Relaxed crystal structures

CsHIF7 (P-1), relaxed in PBE:
{"group": "P-1", "cell": {"a": 5.635, "b": 8.479, "c": 8.849, "alpha": 109.5, "beta": 109.64, "gamma": 90.67}, "sites": [["Cs", "2i", 0.1524, 0.3291, 0.2341], ["H", "2i", 0.188, 0.7269, 0.5551], ["I", "2i", 0.2849, 0.1524, 0.7405], ["F", "2i", 0.0574, 0.8582, 0.5339], ["F", "2i", 0.0928, 0.3329, 0.8259], ["F", "2i", 0.1998, 0.0461, 0.8874], ["F", "2i", 0.2721, 0.6289, 0.5784], ["F", "2i", 0.4368, 0.9826, 0.2706], ["F", "2i", 0.4625, 0.7195, 0.0427], ["F", "2i", 0.4466, 0.3053, 0.6689]]}

CsIF6 (R-3), relaxed in PBE:
{"group": "R-3", "cell": {"a": 8.371, "c": 8.585}, "sites": [["Cs", "3a", 0, 0, 0], ["I", "3b", 0, 0, 0.5], ["F", "18f", 0.0887, 0.2223, 0.6394]]}

CsH4IF4 (I-42m), relaxed in PBE:
{"group": "I-42m", "cell": {"a": 8.103, "c": 8.471}, "sites": [["Cs", "2a", 0, 0, 0], ["H", "8i", 0.1863, 0.1863, 0.3873], ["I", "2b", 0, 0, 0.5], ["F", "8i", 0.2379, 0.2379, 0.8381]]}

CsHIF7 (Amm2), relaxed in PBE:
{"group": "Amm2", "cell": {"a": 5.65, "b": 6.219, "c": 11.072}, "sites": [["I", "2a", 0, 0, 0], ["F", "2a", 0, 0, 0.1732], ["F", "8f", 0.2344, 0.223, 0.0332], ["F", "4c", 0.2962, 0, 0.8222], ["H", "2b", 0.5, 0, 0.8252], ["Cs", "2b", 0.5, 0, 0.3137]]}

CsH4IF4 (I-4), relaxed in PBE:
{"group": "I-4", "cell": {"a": 10.017, "c": 4.619}, "sites": [["I", "2a", 0, 0, 0], ["Cs", "2c", 0, 0.5, 0.25], ["F", "8g", 0.0811, 0.2933, 0.7304], ["H", "8g", 0.0568, 0.2036, 0.7866]]}

CsH4IF4 (R3), relaxed in PBE:
{"group": "R3", "cell": {"a": 8.426, "c": 11.579}, "sites": [["Cs", "3a", 0, 0, 0], ["F", "3a", 0, 0, 0.257], ["H", "3a", 0, 0, 0.3402], ["I", "3a", 0, 0, 0.5415], ["F", "9b", 0.3609, -0.0393, 0.4802], ["H", "9b", 0.2569, -0.024, 0.4967]]}

CsLi3ICl3 (P-62c), relaxed in PBE:
{"group": "P-62c", "cell": {"a": 6.742, "c": 14.078}, "sites": [["Li", "2a", 0, 0, 0], ["Li", "4f", "1/3", "2/3", 0.0523], ["I", "2c", "1/3", "2/3", 0.25], ["Cs", "2d", "2/3", "1/3", 0.25], ["Cl", "6g", 0.3386, 0, 0]]}

CsH4IF4 (I-4m2), relaxed in PBE:
{"group": "I-4m2", "cell": {"a": 10.58, "c": 4.56}, "sites": [["I", "2a", 0, 0, 0], ["Cs", "2c", 0, 0.5, 0.25], ["F", "8i", 0, 0.2884, 0.7303], ["H", "8i", 0, 0.2004, 0.7874]]}

CsH3IF3 (R3), relaxed in PBE:
{"group": "R3", "cell": {"a": 8.148, "c": 10.954}, "sites": [["Cs", "3a", 0, 0, 0], ["I", "3a", 0, 0, 0.3756], ["F", "9b", 0.3539, -0.0511, 0.4649], ["H", "9b", 0.2419, -0.0442, 0.4425]]}

CsIF4 (I4/mcm), relaxed in PBE:
{"group": "I4/mcm", "cell": {"a": 7.018, "c": 12.488}, "sites": [["Cs", "4a", 0, 0, 0.25], ["I", "4d", 0, 0.5, 0], ["F", "16l", 0.1465, 0.6465, 0.117]]}
